Relaxed crystal structures

Tm3Sb5O12 (I-43m), relaxed in r2SCAN:
{"group": "I-43m", "cell": {"a": 10.671}, "sites": [["Tm", "12d", 0.25, 0.5, 0], ["Sb", "8c", 0.2406, 0.2406, 0.2406], ["Sb", "12e", 0.2832, 0, 0], ["O", "24g", 0.101, 0.101, 0.3991], ["O", "24g", 0.1398, 0.1398, 0.6581]]}

TmBO3 (Ama2), relaxed in r2SCAN:
{"group": "Ama2", "cell": {"a": 8.311, "b": 6.309, "c": 4.313}, "sites": [["Tm", "4a", 0, 0, 0], ["B", "4b", 0.25, 0.1384, 0.4442], ["O", "4b", 0.25, 0.0773, 0.1407], ["O", "8c", 0.1017, 0.1716, 0.5799]]}

Ba4Tm6O13 (Iba2), relaxed in r2SCAN:
{"group": "Iba2", "cell": {"a": 12.22, "b": 20.963, "c": 5.995}, "sites": [["Ba", "8c", 0.12, 0.3334, 0], ["Ba", "8c", 0.1436, 0.1587, 0.0059], ["Tm", "8c", 0.1038, 0.4502, 0.5147], ["Tm", "8c", 0.1232, 0.2415, 0.5015], ["Tm", "8c", 0.1291, 0.0353, 0.5745], ["O", "4a", 0, 0, 0.3145], ["O", "8c", 0.0048, 0.2346, 0.7617], ["O", "8c", 0.0667, 0.4506, 0.869], ["O", "8c", 0.1161, 0.351, 0.4841], ["O", "8c", 0.1459, 0.1309, 0.5003], ["O", "8c", 0.2268, 0.0316, 0.8857], ["O", "8c", 0.25, 0.2529, 0.7506]]}

TmBiO3 (R3c), relaxed in r2SCAN:
{"group": "R3c", "cell": {"a": 5.969, "c": 14.872}, "sites": [["Tm", "6a", 0, 0, 0], ["Bi", "6a", 0, 0, 0.2121], ["O", "18b", 0.0379, 0.4253, 0.2755]]}

TmBiO3 (R3c), relaxed in PBE0:
{"group": "R3c", "cell": {"a": 5.999, "c": 15.101}, "sites": [["Tm", "6a", 0, 0, 0], ["Bi", "6a", 0, 0, 0.2064], ["O", "18b", 0.0379, 0.4369, 0.2762]]}

Ba3Tm4O9 (R32), relaxed in r2SCAN:
{"group": "R32", "cell": {"a": 6.012, "c": 24.972}, "sites": [["Ba", "3a", 0, 0, 0], ["Ba", "6c", 0, 0, 0.418], ["Tm", "6c", 0, 0, 0.1571], ["Tm", "6c", 0, 0, 0.2819], ["O", "9d", 0.5519, 0, 0], ["O", "18f", 0.0129, 0.4593, 0.4438]]}

TmGaO3 (P63cm), relaxed in r2SCAN:
{"group": "P6_3cm", "cell": {"a": 5.955, "c": 11.561}, "sites": [["Tm", "2a", 0, 0, 0], ["Tm", "4b", "1/3", "2/3", 0.0421], ["Ga", "6c", 0.3341, 0, 0.2748], ["O", "2a", 0, 0, 0.2982], ["O", "4b", "1/3", "2/3", 0.255], ["O", "6c", 0.3054, 0, 0.1113], ["O", "6c", 0.3609, 0, 0.4371]]}

TmYO3 (C2), relaxed in r2SCAN:
{"group": "C2", "cell": {"a": 14.841, "b": 10.497, "c": 10.496, "beta": 135}, "sites": [["Tm", "2a", 0, 0, 0], ["Tm", "2a", 0, 0.4988, 0], ["Tm", "4c", 0.0317, 0.782, 0.2808], ["Tm", "4c", 0.0336, 0.282, 0.7846], ["Tm", "4c", 0.2497, 0.032, 0.032], ["Y", "2b", 0, 0.0649, 0.5], ["Y", "2b", 0, 0.5635, 0.5], ["Y", "4c", 0.2479, 0.7815, 0.246], ["Y", "4c", 0.2496, 0.2822, 0.2488], ["Y", "4c", 0.2497, 0.5319, 0.4682], ["O", "4c", 0.1055, 0.6518, 0.2044], ["O", "4c", 0.1075, 0.1513, 0.0081], ["O", "4c", 0.1075, 0.9106, 0.5067], ["O", "4c", 0.1096, 0.4112, 0.711], ["O", "4c", 0.1172, 0.3799, 0.2576], ["O", "4c", 0.1195, 0.1864, 0.4773], ["O", "4c", 0.1187, 0.883, 0.9755], ["O", "4c", 0.1209, 0.6831, 0.7657], ["O", "4c", 0.149, 0.9231, 0.2774], ["O", "4c", 0.1509, 0.4251, 0.0204], ["O", "4c", 0.1505, 0.6426, 0.5203], ["O", "4c", 0.1523, 0.1406, 0.7846]]}

Tm5Y11O24 (P1), relaxed in r2SCAN:
{"group": "P1", "cell": {"a": 9.123, "b": 9.123, "c": 9.124, "alpha": 109.46, "beta": 109.45, "gamma": 109.42}, "sites": [["Tm", "1a", 0, 0, 0], ["Tm", "1a", 0.0014, 0.5027, 0.5022], ["Tm", "1a", 0.2829, 0.033, 0.8173], ["Tm", "1a", 0.4668, 0.751, 0.7845], ["Tm", "1a", 0.4998, 0.5662, 0.0658], ["Y", "1a", 0.0324, 0.8162, 0.2842], ["Y", "1a", 0.2186, 0.5331, 0.2526], ["Y", "1a", 0.2501, 0.2851, 0.5359], ["Y", "1a", 0.2494, 0.7827, 0.0315], ["Y", "1a", 0.4999, 0.0654, 0.5679], ["Y", "1a", 0.5317, 0.316, 0.283], ["Y", "1a", 0.7176, 0.5349, 0.7526], ["Y", "1a", 0.7497, 0.2826, 0.0345], ["Y", "1a", 0.7517, 0.7836, 0.5342], ["Y", "1a", 0.7819, 0.0335, 0.314], ["Y", "1a", 0.9696, 0.2509, 0.7844], ["O", "1a", 0.0122, 0.0563, 0.261], ["O", "1a", 0.0208, 0.2982, 0.5756], ["O", "1a", 0.0234, 0.0213, 0.764], ["O", "1a", 0.2074, 0.7524, 0.7599], ["O", "1a", 0.2223, 0.5125, 0.9918], ["O", "1a", 0.2378, 0.0443, 0.5689], ["O", "1a", 0.2632, 0.527, 0.5068], ["O", "1a", 0.2791, 0.0539, 0.0732], ["O", "1a", 0.2926, 0.8152, 0.3042], ["O", "1a", 0.4778, 0.2727, 0.492], ["O", "1a", 0.4809, 0.5454, 0.3046], ["O", "1a", 0.4891, 0.515, 0.8076], ["O", "1a", 0.5065, 0.3143, 0.0186], ["O", "1a", 0.5194, 0.0105, 0.7966], ["O", "1a", 0.5201, 0.8243, 0.0618], ["O", "1a", 0.7086, 0.0121, 0.523], ["O", "1a", 0.7185, 0.7983, 0.7763], ["O", "1a", 0.7408, 0.2439, 0.2642], ["O", "1a", 0.7623, 0.3267, 0.8074], ["O", "1a", 0.7777, 0.7693, 0.2896], ["O", "1a", 0.7961, 0.5558, 0.5462], ["O", "1a", 0.9791, 0.5541, 0.2766], ["O", "1a", 0.9798, 0.7437, 0.0019], ["O", "1a", 0.9902, 0.2491, 0.0453]]}

DyYO3 (C2), relaxed in r2SCAN:
{"group": "C2", "cell": {"a": 14.996, "b": 10.602, "c": 10.602, "beta": 134.99}, "sites": [["Dy", "2a", 0, 0, 0], ["Dy", "2a", 0, 0.4999, 0], ["Dy", "4c", 0.0324, 0.7825, 0.2824], ["Dy", "4c", 0.0326, 0.2825, 0.7826], ["Dy", "4c", 0.25, 0.0325, 0.0325], ["Y", "2b", 0, 0.0648, 0.5], ["Y", "2b", 0, 0.5647, 0.5], ["Y", "4c", 0.2499, 0.7824, 0.2499], ["Y", "4c", 0.2499, 0.2824, 0.2499], ["Y", "4c", 0.25, 0.5325, 0.4677], ["O", "4c", 0.109, 0.6529, 0.2077], ["O", "4c", 0.109, 0.1529, 0.0104], ["O", "4c", 0.1091, 0.912, 0.5104], ["O", "4c", 0.1091, 0.412, 0.7078], ["O", "4c", 0.1202, 0.3809, 0.2613], ["O", "4c", 0.1202, 0.1841, 0.4794], ["O", "4c", 0.1204, 0.8812, 0.9794], ["O", "4c", 0.1204, 0.6838, 0.7613], ["O", "4c", 0.1512, 0.9234, 0.2807], ["O", "4c", 0.1513, 0.4235, 0.0218], ["O", "4c", 0.1515, 0.6415, 0.5218], ["O", "4c", 0.1517, 0.1414, 0.7814]]}
